Relaxed crystal structures

FeCr5S8 (P2/m), relaxed in r2SCAN:
{"group": "P2/m", "cell": {"a": 6.057, "b": 3.455, "c": 11.317, "beta": 90.59}, "sites": [["Fe", "1a", 0, 0, 0], ["Cr", "1h", 0.5, 0.5, 0.5], ["Cr", "2m", 0.9921, 0, 0.2593], ["Cr", "2n", 0.4811, 0.5, 0.7665], ["S", "2m", 0.3471, 0, 0.3682], ["S", "2n", 0.8355, 0.5, 0.8644], ["S", "2m", 0.3169, 0, 0.8739], ["S", "2n", 0.8255, 0.5, 0.3709]]}
